Relaxed structures from a DFT study of interstitial H near the interface of HfO2/SiO2 on Si0.5Ge0.5(001) strained to Si

They can include metastable forms and reference structures, such as a clean host or a free molecule. Learned potentials proposed many of the starting structures, and made any amorphous part.

A periodic cell (Ge40H5Hf33O130Si82, charge -1), relaxed in r2SCAN:
290
Lattice="10.8885 0 0 0 10.8885 0 1.0953 -0.3708 38.3968" pbc="T T T"
O 8.315 8.116 0.026
Si 9.461 9.267 0.144
Si 4.038 3.86 0.164
Si 4.037 9.434 0.234
Si 1.604 1.739 0.271
Si 7.213 6.964 0.346
Si 1.972 7.055 0.252
Si 7.487 1.806 0.437
Si 9.122 3.612 0.442
Si 0.203 8.11 1.445
Si 2.835 0.092 1.499
Si 5.648 2.753 1.544
Ge 5.603 8.217 1.532
Si 8.479 0.038 1.575
Si 3.032 5.487 1.579
Ge 0.083 2.795 1.678
Si 8.308 5.409 1.679
Si 4.255 1.388 2.913
Si 9.757 6.79 2.937
Ge 1.541 9.519 2.894
Ge 7.018 9.592 2.944
Ge 1.562 4.195 2.984
Ge 4.321 6.837 3.039
Ge 9.759 1.316 3.11
Ge 6.931 4.089 3.071
Si 5.585 0.022 4.33
Si 2.929 2.754 4.322
Si 8.386 8.167 4.306
Si 8.36 2.727 4.421
Si 0.171 5.492 4.399
Si 2.918 8.219 4.363
Ge 5.636 5.481 4.51
Ge 0.262 10.843 4.466
Ge 6.981 1.338 5.753
Ge 1.622 1.418 5.818
Ge 4.203 4.09 5.832
Si 9.731 4.098 5.781
Ge 1.567 6.833 5.762
Ge 7.067 6.878 5.839
Ge 9.682 9.498 5.802
Si 4.272 9.565 5.765
Si 2.963 0.026 7.204
Si 8.358 0.021 7.18
Ge 5.649 2.724 7.193
Si 11.059 2.742 7.196
Si 2.904 5.514 7.214
Si 8.428 5.458 7.193
Si 5.619 8.235 7.185
Ge 11.084 8.161 7.224
Ge 4.279 1.389 8.645
Si 9.705 1.362 8.575
Ge 1.55 4.121 8.587
Ge 7.07 4.094 8.578
Si 4.248 6.896 8.555
Ge 7.035 9.543 8.602
Ge 1.565 9.576 8.615
Ge 9.694 6.825 8.666
H 4.415 4.289 8.851
Si 5.354 5.224 9.772
Ge 5.678 0.025 10.045
Si 10.988 -0.023 9.977
Si 8.374 2.702 9.981
Si 2.957 2.828 10.003
Si 2.95 8.211 9.987
Ge 11.076 5.446 10.066
Si 8.306 8.155 10.068
Ge 1.552 1.373 11.225
Ge 6.84 6.673 11.282
Ge 9.629 4.078 11.431
Ge 1.604 6.858 11.429
Ge 4.313 9.521 11.438
Si 9.661 9.522 11.44
Ge 7.038 1.403 11.502
Si 4.272 4.093 11.53
Si 2.92 0.092 12.651
Ge 11.054 2.637 12.707
Si 8.268 5.495 12.784
Si 11.051 8.188 12.802
Si 8.334 -0.05 12.916
Si 5.627 2.743 12.912
Si 2.969 5.517 12.859
Ge 5.698 8.129 12.88
Ge 1.537 4.077 14.036
Ge 1.612 9.61 14.045
Si 4.244 1.308 14.17
Si 9.676 6.814 14.152
Ge 9.742 1.295 14.261
Ge 6.978 4.137 14.312
Ge 4.213 6.894 14.383
Ge 7.018 9.515 14.466
Si 2.637 2.509 15.375
Si 10.88 5.226 15.354
Si 0.542 0.197 15.52
Si 8.701 2.994 15.495
Si 3.264 8.791 15.535
Si 5.049 10.432 15.526
Si 5.847 5.777 15.65
Si 8.253 7.836 15.758
O 1.567 1.402 15.946
O 9.81 4.114 15.994
O 7.053 6.783 16.107
H 0.741 5.886 16.448
O 3.107 3.296 16.73
O 8.155 2.229 16.839
H 5.29 0.026 16.919
O 11.206 10.28 16.942
O 2.495 8.678 17.02
O 5.139 5.403 17.075
O 8.952 8.065 17.25
Si 1.295 9.369 17.878
Si 7.877 2.722 18.345
Si 2.618 3.367 18.265
O 6.49 3.552 18.309
O 10.05 5.903 18.346
O 1.092 3.964 18.386
Si 5.321 4.653 18.475
Si 9.809 7.497 18.507
O 11.242 8.243 18.568
O 9.253 3.456 18.844
O 2.702 1.888 18.899
O 3.832 4.205 18.976
Si 10.532 4.479 18.964
O 1.977 10.245 19.064
O 7.495 1.482 19.289
O 5.934 5.598 19.647
Si 2.09 0.76 19.857
O 9.022 7.747 19.948
O 0.593 1.293 20.231
O 6.697 10.069 20.317
O 10.769 4.717 20.544
Si 7.564 0.545 20.582
O 9.156 0.251 20.79
Si 6.408 5.189 21.14
O 2.957 0.594 21.212
Si 10.418 1.037 21.391
O 7.857 4.538 21.406
Si 9.225 7.991 21.539
Hf 6.03 8.795 21.637
O 5.315 4.149 21.781
O 6.407 6.658 21.855
O 10.395 8.95 21.917
O 7.1 1.217 21.972
O 3.286 5.759 21.997
Hf 9.751 4.468 22.142
O 10.056 2.418 22.242
O 4.177 8.235 22.223
O 9.352 6.58 22.399
O 7.887 8.568 22.38
O 2.873 3.148 22.508
Si 3.918 4.365 22.527
O 1.578 7.694 22.484
O 11.076 0.282 22.67
Si 3.043 7.185 22.703
O 5.428 10.274 22.904
Hf 3.171 1.036 23.118
O 11.319 4.817 23.474
Hf 0.719 9.234 23.452
O 2.612 9.956 23.62
Hf 7.615 6.636 23.658
Hf 6.606 0.852 23.858
O 4.929 1.959 23.91
O 1.615 1.814 24.069
O 3.869 4.602 24.185
O 6.499 5.009 24.151
Hf 10.461 1.541 24.289
O 8.435 1.982 24.337
O 8.888 4.869 24.282
O 3.375 7.207 24.378
O 5.912 7.616 24.375
Hf 1.872 3.829 24.501
Hf 4.47 9.193 24.45
O 11.491 7.83 24.99
Hf 10.459 6.034 25.061
O 8.761 7.456 25.115
O 10.66 10.601 25.063
O 6.249 10.15 25.219
Hf 7.533 3.609 25.339
Hf 5.071 5.926 25.314
O 3.745 0.338 25.386
O 11.026 3.077 25.588
O 1.409 5.482 25.795
O 6.608 1.673 25.873
Hf 4.571 2.2 26.047
O 2.745 3.011 26.228
O 5.618 4.013 26.261
Hf 2.186 7.319 26.337
O 3.745 8.774 26.357
O 6.731 6.273 26.653
O 3.79 6.025 26.836
O 9.819 5.997 26.936
O 8.63 9.771 26.851
Hf 6.846 -0.241 27.083
Hf 8.328 7.587 27.109
Hf 10.551 10.419 27.117
O 1.484 0.775 27.173
O 8.027 3.759 27.232
O 1.311 9.12 27.196
Hf 3.049 10.474 27.231
O 9.953 1.452 27.359
Hf 0.97 2.715 27.485
O 4.722 0.89 27.678
O 6.52 8.819 27.881
Hf 6.541 4.915 28.219
O 10.003 7.949 28.345
O 1.977 6.907 28.398
O 7.297 1.136 28.516
O 10.42 3.915 28.526
O 2.271 3.794 28.644
Hf 8.908 2.496 28.704
O 4.935 3.671 28.782
Hf 3.41 5.473 28.821
O 8.053 6.174 28.875
Hf 9.985 5.855 29.079
O 5.256 6.389 29.173
O 2.8 9.725 29.194
O 10.65 10.336 29.2
Hf 0.863 8.512 29.307
Hf 5.629 1.882 29.533
O 0.956 1.868 29.668
O 7.331 3.471 29.728
Hf 5.795 8.329 29.714
O 5.444 10.489 29.987
O 3.758 1.509 30.216
O 11.1 6.936 30.436
Hf 2.387 2.972 30.525
O 9.311 1.883 30.596
O 2.937 5.113 30.705
O 7.412 8.205 30.689
Hf 3.639 10.366 30.846
Hf 10.931 0.491 30.912
O 9.568 4.67 31.055
O 4.431 8.471 31.207
O 0.943 9.361 31.214
O 5.877 2.512 31.561
Hf 7.959 3.246 31.722
O 1.976 0.857 31.92
O 1.083 3.688 31.971
Si 10.604 4.503 32.276
Si 7.74 8.401 32.26
O 3.528 3.379 32.394
O 7.101 4.931 32.391
O 9.201 7.837 32.519
Hf 11.194 7.87 32.476
O 9.908 0.096 32.598
O 2.421 7.212 32.581
O 7.493 9.949 32.63
Si 4.86 2.603 32.84
Hf 2.541 5.184 32.789
O 7.828 1.7 32.938
O 11.262 5.812 32.943
O 3.239 9.837 33.015
O 6.527 7.59 33.073
Si 8.434 0.245 33.245
O 4.291 1.113 33.194
Si 2.776 0.475 33.312
O 4.752 5.944 33.259
Hf 4.082 7.951 33.285
O 9.78 3.58 33.366
Si 6.402 5.936 33.413
O 5.466 3.321 34.17
O 11.214 8.728 34.257
O 1.949 0.776 34.625
O 2.47 5.201 34.743
O 7.212 5.838 34.822
O 8.284 0.067 34.864
Si 10.005 3.431 35.037
O 3.443 7.614 35.134
O 11.531 2.877 35.367
O 3.507 2.543 35.628
O 8.801 2.512 35.556
O 9.671 4.918 35.556
O 9.281 7.468 35.553
Si 5.135 2.801 35.704
Si 10.777 8.142 35.694
O 6.214 1.565 35.823
Si 1.98 1.953 35.757
Si 8.517 6.055 35.784
Si 2.467 6.452 35.77
Si 7.827 1.243 35.879
O 11.845 6.976 36.031
O 5.47 3.8 36.944
O 10.841 9.216 36.937
O 1.893 1.252 37.209
O 2.888 5.887 37.23
O 7.912 5.956 37.282
O 8.165 0.786 37.374
H 5.734 9.612 37.384
H 10.678 3.645 37.493
O 4.01 7.947 38.198
O 3.948 2.375 38.371

A periodic cell (Ge40H5Hf33O130Si82, charge -1), relaxed in r2SCAN:
290
Lattice="10.8885 0 0 0 10.8885 0 1.0953 -0.3708 38.3968" pbc="T T T"
O 8.288 8.121 0.026
Si 4.028 3.852 0.171
Si 9.446 9.259 0.151
Si 4.032 9.405 0.23
Si 1.594 1.732 0.27
Si 1.959 7.037 0.256
Si 7.197 6.959 0.348
Si 7.477 1.792 0.434
Si 9.121 3.59 0.427
Si 0.194 8.101 1.444
Si 2.829 0.074 1.474
Si 5.641 2.732 1.543
Si 8.461 0.027 1.585
Si 8.312 5.395 1.647
Si 3.02 5.476 1.59
Ge 5.583 8.195 1.554
Ge 0.069 2.776 1.685
Si 4.247 1.351 2.899
Si 9.744 6.772 2.926
Ge 1.551 9.508 2.88
Ge 6.952 4.072 3.047
Ge 1.547 4.178 2.993
Ge 7.002 9.579 2.96
Ge 9.751 1.293 3.12
Ge 4.308 6.809 3.065
Si 2.906 2.696 4.298
Si 8.374 8.146 4.309
Si 5.568 0.007 4.359
Si 8.359 2.718 4.421
Si 0.134 5.473 4.402
Si 2.901 8.208 4.373
Ge 5.648 5.436 4.5
Ge 0.261 10.815 4.459
Ge 1.476 6.872 5.738
Ge 6.976 1.344 5.767
Ge 1.595 1.401 5.822
Ge 4.207 4.01 5.77
Si 9.719 4.076 5.806
Ge 7.053 6.854 5.839
Si 4.258 9.536 5.794
Ge 9.656 9.501 5.799
H 4.112 6.675 6.034
Si 3.156 5.759 6.958
Si 2.948 0.017 7.202
Si 8.368 0.043 7.182
Ge 5.61 2.702 7.2
Si 0.219 2.782 7.218
Si 8.395 5.443 7.205
Si 5.608 8.188 7.212
Ge 11.029 8.163 7.237
Ge 1.705 4.26 8.446
Si 9.724 1.395 8.562
Ge 6.984 4.112 8.605
Ge 7.033 9.545 8.576
Ge 1.564 9.55 8.611
Ge 4.255 1.373 8.66
Ge 9.691 6.786 8.68
Si 4.302 6.86 8.68
Ge 5.69 0.023 10.04
Si 11.011 -0.001 9.967
Si 8.352 2.711 9.971
Si 2.927 2.856 9.959
Ge 11.136 5.409 10.017
Si 5.607 5.457 10.031
Si 2.94 8.192 10.026
Si 8.36 8.21 10.042
Ge 1.562 1.399 11.225
Ge 9.646 4.093 11.393
Ge 6.986 6.822 11.41
Ge 1.572 6.855 11.437
Ge 4.305 9.543 11.434
Si 9.691 9.556 11.449
Ge 7.041 1.404 11.499
Si 4.293 4.113 11.453
Si 2.931 0.122 12.654
Ge 11.048 2.652 12.697
Si 2.974 5.519 12.821
Si 8.33 5.484 12.82
Si 11.057 8.203 12.814
Si 8.341 -0.036 12.918
Si 5.628 2.758 12.881
Ge 5.667 8.179 12.922
Ge 1.552 4.08 14.019
Ge 1.626 9.627 14.041
Si 4.255 1.332 14.172
Si 9.704 6.835 14.184
Ge 9.753 1.302 14.26
Ge 6.981 4.14 14.306
Ge 4.205 6.879 14.386
Ge 7.035 9.535 14.481
Si 2.642 2.522 15.376
Si 10.908 5.23 15.36
Si 0.553 0.207 15.519
Si 8.71 2.998 15.493
Si 3.271 8.797 15.53
Si 5.057 10.447 15.525
Si 5.853 5.779 15.651
Si 8.257 7.845 15.772
O 1.575 1.412 15.946
O 9.824 4.121 15.978
O 7.051 6.795 16.104
H 0.774 5.868 16.462
O 3.1 3.316 16.729
O 8.163 2.239 16.838
H 5.289 0.032 16.922
O 11.211 10.288 16.939
O 2.5 8.69 17.014
O 5.147 5.403 17.075
O 8.946 8.076 17.264
Si 1.3 9.378 17.876
Si 7.881 2.727 18.347
Si 2.618 3.376 18.268
O 6.49 3.55 18.307
O 10.056 5.911 18.343
O 1.093 3.972 18.392
Si 5.325 4.655 18.477
Si 9.813 7.504 18.515
O 11.248 8.25 18.563
O 9.255 3.466 18.842
O 2.705 1.895 18.894
O 3.835 4.212 18.977
Si 10.534 4.489 18.971
O 1.982 10.253 19.06
O 7.503 1.484 19.289
O 5.941 5.6 19.647
Si 2.095 0.768 19.857
O 9.029 7.75 19.954
O 0.597 1.299 20.23
O 6.702 10.072 20.317
O 10.767 4.728 20.548
Si 7.569 0.547 20.584
O 9.162 0.254 20.789
Si 6.411 5.193 21.143
O 2.964 0.6 21.209
Si 10.423 1.041 21.392
O 7.859 4.539 21.408
Si 9.227 7.995 21.547
Hf 6.032 8.8 21.64
O 5.316 4.154 21.78
O 6.412 6.663 21.856
O 10.397 8.955 21.922
O 7.104 1.218 21.973
O 3.287 5.762 21.997
Hf 9.751 4.471 22.149
O 10.059 2.421 22.242
O 4.179 8.236 22.219
O 9.353 6.584 22.404
O 7.889 8.573 22.384
O 2.875 3.151 22.507
Si 3.918 4.369 22.528
O 1.58 7.698 22.484
O 11.082 0.286 22.67
Si 3.045 7.189 22.703
O 5.429 10.277 22.906
Hf 3.174 1.039 23.119
O 11.321 4.818 23.477
Hf 0.723 9.237 23.455
O 2.616 9.959 23.619
Hf 7.616 6.64 23.663
Hf 6.608 0.855 23.86
O 4.931 1.961 23.912
O 1.619 1.817 24.071
O 3.869 4.605 24.185
O 6.501 5.012 24.15
Hf 10.464 1.543 24.291
O 8.437 1.984 24.338
O 8.89 4.871 24.283
O 3.378 7.211 24.378
O 5.913 7.62 24.376
Hf 1.874 3.831 24.505
Hf 4.471 9.197 24.454
O 11.493 7.831 24.992
Hf 10.46 6.035 25.064
O 8.763 7.458 25.118
O 10.662 10.602 25.064
O 6.252 10.152 25.22
Hf 7.534 3.61 25.341
Hf 5.072 5.927 25.315
O 3.747 0.339 25.388
O 11.027 3.077 25.59
O 1.41 5.483 25.798
O 6.609 1.675 25.874
Hf 4.572 2.2 26.051
O 2.747 3.012 26.23
O 5.618 4.014 26.259
Hf 2.188 7.319 26.341
O 3.747 8.775 26.359
O 6.732 6.273 26.653
O 3.791 6.026 26.837
O 9.821 5.997 26.938
O 8.631 9.771 26.854
Hf 6.846 -0.242 27.086
Hf 8.329 7.587 27.114
Hf 10.551 10.419 27.12
O 1.485 0.774 27.173
O 8.027 3.759 27.232
O 1.311 9.12 27.198
Hf 3.049 10.474 27.235
O 9.953 1.452 27.361
Hf 0.969 2.714 27.49
O 4.723 0.888 27.679
O 6.52 8.818 27.883
Hf 6.541 4.915 28.221
O 10.002 7.948 28.349
O 1.979 6.907 28.4
O 7.297 1.135 28.518
O 10.42 3.914 28.527
O 2.27 3.792 28.646
Hf 8.908 2.495 28.707
O 4.935 3.668 28.779
Hf 3.409 5.471 28.823
O 8.053 6.174 28.875
Hf 9.985 5.853 29.084
O 5.255 6.387 29.173
O 2.799 9.726 29.198
O 10.65 10.335 29.201
Hf 0.862 8.511 29.311
Hf 5.629 1.882 29.536
O 0.954 1.867 29.667
O 7.33 3.471 29.729
Hf 5.791 8.328 29.715
O 5.444 10.489 29.989
O 3.757 1.509 30.215
O 11.101 6.933 30.437
Hf 2.384 2.97 30.529
O 9.311 1.883 30.597
O 2.937 5.109 30.706
O 7.407 8.197 30.688
Hf 10.929 0.489 30.914
Hf 3.64 10.366 30.85
O 9.565 4.671 31.055
O 4.428 8.47 31.209
O 0.939 9.36 31.216
O 5.873 2.513 31.561
Hf 7.956 3.247 31.725
O 1.973 0.856 31.92
O 1.077 3.688 31.972
Si 10.599 4.504 32.278
Si 7.735 8.397 32.259
O 3.522 3.376 32.397
O 7.094 4.932 32.387
O 9.196 7.835 32.518
Hf 11.189 7.87 32.482
O 9.903 0.092 32.596
O 2.417 7.211 32.583
O 7.488 9.947 32.621
Si 4.856 2.601 32.843
Hf 2.537 5.182 32.791
O 7.824 1.697 32.934
O 11.258 5.812 32.946
O 3.233 9.834 33.017
O 6.522 7.588 33.074
Si 8.428 0.241 33.241
O 4.288 1.108 33.189
Si 2.773 0.473 33.313
O 4.745 5.941 33.258
Hf 4.076 7.948 33.292
O 9.771 3.583 33.366
Si 6.396 5.934 33.412
O 5.464 3.316 34.173
O 11.207 8.726 34.261
O 1.944 0.773 34.624
O 2.465 5.194 34.743
O 7.206 5.832 34.819
O 8.274 0.058 34.858
Si 9.997 3.427 35.039
O 3.437 7.604 35.137
O 11.526 2.874 35.357
O 3.504 2.537 35.626
O 8.796 2.5 35.552
O 9.658 4.91 35.565
O 9.274 7.461 35.551
Si 5.131 2.795 35.708
Si 10.768 8.137 35.699
O 6.21 1.558 35.825
Si 1.974 1.951 35.756
Si 8.507 6.052 35.788
Si 2.459 6.443 35.775
Si 7.822 1.231 35.879
O 11.837 6.97 36.029
O 10.832 9.207 36.943
O 5.465 3.791 36.951
O 1.881 1.253 37.207
O 2.871 5.868 37.232
O 7.89 5.962 37.28
O 8.167 0.766 37.369
H 5.747 9.566 37.381
H 10.7 3.589 37.477
O 4.007 7.917 38.19
O 3.93 2.379 38.373

A periodic cell (Ge40H5Hf33O130Si82, charge -1), relaxed in r2SCAN:
290
Lattice="10.8885 0 0 0 10.8885 0 1.0953 -0.3708 38.3968" pbc="T T T"
O 8.314 8.112 0.026
Si 9.462 9.261 0.147
Si 4.037 3.85 0.17
Si 1.98 7.05 0.245
Si 4.038 9.431 0.234
Si 1.6 1.732 0.275
Si 7.487 1.798 0.43
Si 9.117 3.607 0.436
Si 7.211 6.963 0.35
Si 0.216 8.102 1.434
Si 2.83 0.081 1.505
Si 5.644 2.727 1.54
Ge 5.602 8.219 1.537
Si 8.475 0.034 1.574
Si 3.025 5.479 1.581
Ge 0.075 2.789 1.679
Si 8.308 5.403 1.677
Si 4.261 1.362 2.923
Si 9.777 6.78 2.921
Ge 1.549 9.498 2.901
Ge 7.006 9.607 2.948
Ge 1.553 4.186 2.989
Ge 4.304 6.842 3.035
Ge 9.753 1.308 3.114
Ge 6.929 4.069 3.055
Si 2.922 2.734 4.314
Si 8.4 8.169 4.254
Si 5.55 -0.019 4.377
Si 8.361 2.729 4.424
Si 0.165 5.48 4.415
Si 2.958 8.25 4.393
Ge 5.633 5.473 4.473
Ge 0.259 10.828 4.46
Ge 6.964 1.35 5.746
Ge 7.109 6.848 5.749
Ge 1.57 6.852 5.747
Ge 1.634 1.384 5.816
Ge 4.191 4.094 5.806
Si 9.725 4.085 5.811
Ge 9.663 9.493 5.79
Si 4.376 9.443 5.871
Si 2.988 -0.028 7.17
Si 8.347 0.036 7.166
Ge 5.614 2.729 7.188
Si 11.067 2.712 7.181
Si 2.874 5.498 7.194
Si 8.381 5.454 7.203
Ge 11.069 8.156 7.215
Si 5.845 7.949 7.428
H 6.791 6.954 8.333
Ge 4.245 1.38 8.625
Si 9.695 1.365 8.567
Ge 1.542 4.104 8.574
Ge 6.983 4.118 8.604
Si 4.2 6.788 8.63
Ge 9.681 6.815 8.649
Ge 1.559 9.571 8.596
Ge 7.043 9.603 8.627
Si 10.995 -0.016 9.967
Ge 5.662 0.055 10.046
Si 8.33 2.697 9.965
Si 2.941 2.813 9.997
Si 5.573 5.447 10
Si 2.903 8.178 9.987
Si 8.36 8.22 10.043
Ge 11.073 5.447 10.052
Ge 1.54 1.374 11.238
Ge 9.613 4.073 11.401
Ge 6.96 6.816 11.377
Ge 1.573 6.854 11.446
Ge 4.29 9.519 11.403
Ge 7.033 1.4 11.514
Si 4.301 4.109 11.466
Si 9.691 9.54 11.464
Si 2.919 0.088 12.648
Ge 11.037 2.647 12.703
Si 2.967 5.507 12.827
Si 8.29 5.476 12.811
Si 11.052 8.193 12.829
Si 8.338 -0.045 12.922
Si 5.618 2.746 12.897
Ge 5.661 8.174 12.907
Ge 1.54 4.076 14.025
Ge 1.618 9.612 14.055
Si 4.239 1.31 14.166
Si 9.68 6.82 14.173
Ge 9.742 1.296 14.265
Ge 6.964 4.131 14.318
Ge 4.201 6.879 14.38
Ge 7.024 9.526 14.477
Si 2.633 2.51 15.374
Si 10.888 5.225 15.357
Si 0.543 0.198 15.525
Si 8.699 2.989 15.498
Si 3.267 8.79 15.54
Si 5.051 10.438 15.528
Si 5.84 5.777 15.654
Si 8.247 7.836 15.769
O 1.563 1.405 15.948
O 9.811 4.113 15.983
O 7.041 6.788 16.11
H 0.75 5.876 16.455
O 3.101 3.301 16.725
O 8.157 2.227 16.843
H 5.288 0.031 16.922
O 11.207 10.28 16.946
O 2.498 8.681 17.025
O 5.127 5.409 17.077
O 8.945 8.067 17.258
Si 1.295 9.369 17.883
Si 7.875 2.726 18.348
Si 2.615 3.365 18.264
O 6.492 3.563 18.296
O 10.049 5.903 18.343
O 1.09 3.965 18.385
Si 5.318 4.656 18.476
Si 9.807 7.496 18.513
O 11.242 8.24 18.566
O 9.254 3.457 18.843
O 2.7 1.885 18.89
O 3.832 4.2 18.975
Si 10.532 4.481 18.968
O 1.975 10.244 19.069
O 7.483 1.492 19.294
O 5.931 5.599 19.648
Si 2.091 0.763 19.86
O 9.021 7.746 19.951
O 0.596 1.298 20.233
O 6.697 10.073 20.318
O 10.768 4.722 20.545
Si 7.562 0.549 20.584
O 9.157 0.26 20.781
Si 6.41 5.194 21.142
O 2.961 0.599 21.212
Si 10.417 1.042 21.391
O 7.859 4.541 21.402
Si 9.226 7.995 21.542
Hf 6.031 8.801 21.642
O 5.317 4.154 21.782
O 6.412 6.664 21.854
O 10.398 8.953 21.912
O 7.104 1.217 21.977
O 3.288 5.763 21.996
Hf 9.751 4.472 22.146
O 10.055 2.422 22.241
O 4.177 8.238 22.216
O 9.352 6.584 22.4
O 7.89 8.575 22.382
O 2.876 3.151 22.508
Si 3.919 4.37 22.528
O 1.579 7.697 22.483
O 11.07 0.284 22.671
Si 3.044 7.189 22.701
O 5.425 10.28 22.906
Hf 3.175 1.04 23.121
O 11.32 4.819 23.474
Hf 0.72 9.237 23.451
O 2.612 9.959 23.618
Hf 7.617 6.642 23.662
Hf 6.607 0.855 23.863
O 4.933 1.964 23.913
O 1.616 1.816 24.066
O 6.501 5.014 24.148
O 3.869 4.608 24.185
Hf 10.462 1.543 24.291
O 8.436 1.985 24.338
O 8.89 4.872 24.281
O 3.378 7.213 24.376
O 5.912 7.623 24.372
Hf 1.873 3.831 24.502
Hf 4.469 9.198 24.453
O 11.493 7.832 24.989
Hf 10.461 6.036 25.062
O 8.764 7.46 25.116
O 10.662 10.602 25.063
O 6.251 10.153 25.221
Hf 7.533 3.612 25.339
Hf 5.073 5.93 25.313
O 3.747 0.341 25.384
O 11.028 3.079 25.588
O 1.411 5.485 25.794
O 6.61 1.676 25.876
Hf 4.573 2.202 26.051
O 2.747 3.012 26.227
O 5.619 4.016 26.257
Hf 2.188 7.321 26.338
O 3.747 8.777 26.358
O 6.734 6.275 26.649
O 3.791 6.029 26.834
O 9.822 6 26.936
O 8.631 9.774 26.852
Hf 6.846 -0.24 27.086
Hf 8.33 7.59 27.112
Hf 10.551 10.42 27.119
O 1.485 0.776 27.17
O 8.029 3.761 27.23
O 1.312 9.122 27.196
Hf 3.05 10.476 27.233
O 9.954 1.454 27.358
Hf 0.971 2.716 27.487
O 4.724 0.888 27.677
O 6.522 8.818 27.88
Hf 6.543 4.917 28.218
O 10.004 7.951 28.346
O 1.98 6.909 28.397
O 7.299 1.137 28.517
O 10.422 3.917 28.525
O 2.273 3.795 28.642
Hf 8.909 2.498 28.704
O 4.938 3.668 28.775
Hf 3.411 5.474 28.82
O 8.054 6.177 28.872
Hf 9.987 5.856 29.08
O 5.258 6.388 29.17
O 2.801 9.728 29.194
O 10.651 10.337 29.199
Hf 0.864 8.514 29.308
Hf 5.632 1.884 29.535
O 0.958 1.87 29.664
O 7.333 3.474 29.727
Hf 5.795 8.329 29.713
O 5.447 10.49 29.985
O 3.76 1.511 30.213
O 11.103 6.936 30.434
Hf 2.389 2.973 30.524
O 9.315 1.886 30.594
O 2.941 5.112 30.702
O 7.411 8.199 30.687
Hf 3.643 10.368 30.847
Hf 10.933 0.493 30.911
O 9.568 4.674 31.052
O 4.431 8.472 31.204
O 0.942 9.362 31.213
O 5.876 2.517 31.56
Hf 7.96 3.25 31.723
O 1.977 0.86 31.918
O 1.082 3.691 31.966
Si 10.604 4.506 32.274
Si 7.74 8.4 32.257
O 3.527 3.38 32.393
O 7.102 4.934 32.391
O 9.201 7.838 32.516
Hf 11.194 7.872 32.479
O 9.908 0.096 32.594
O 2.422 7.214 32.577
O 7.493 9.95 32.619
Si 4.859 2.604 32.841
Hf 2.541 5.185 32.787
O 7.827 1.7 32.931
O 11.262 5.814 32.941
O 3.239 9.838 33.011
O 6.527 7.591 33.073
Si 8.432 0.244 33.239
O 4.292 1.112 33.188
Si 2.776 0.477 33.31
O 4.752 5.945 33.256
Hf 4.082 7.951 33.285
O 9.78 3.581 33.362
Si 6.402 5.938 33.414
O 5.465 3.321 34.171
O 11.212 8.728 34.258
O 1.948 0.774 34.623
O 2.47 5.199 34.739
O 7.209 5.839 34.823
O 8.28 0.062 34.856
Si 10.003 3.429 35.036
O 3.44 7.613 35.129
O 11.53 2.874 35.364
O 8.799 2.507 35.548
O 3.506 2.539 35.626
O 9.667 4.915 35.554
O 9.28 7.465 35.552
Si 5.134 2.797 35.706
Si 10.775 8.14 35.696
O 6.213 1.56 35.819
Si 1.978 1.95 35.758
Si 8.515 6.054 35.788
Si 2.466 6.449 35.768
Si 7.826 1.237 35.874
O 11.843 6.972 36.026
O 5.469 3.792 36.949
O 10.842 9.211 36.938
O 1.891 1.249 37.209
O 2.89 5.881 37.223
O 7.911 5.955 37.284
O 8.171 0.776 37.365
H 5.737 9.619 37.388
H 10.681 3.636 37.489
O 4.027 7.933 38.185
O 3.944 2.368 38.373
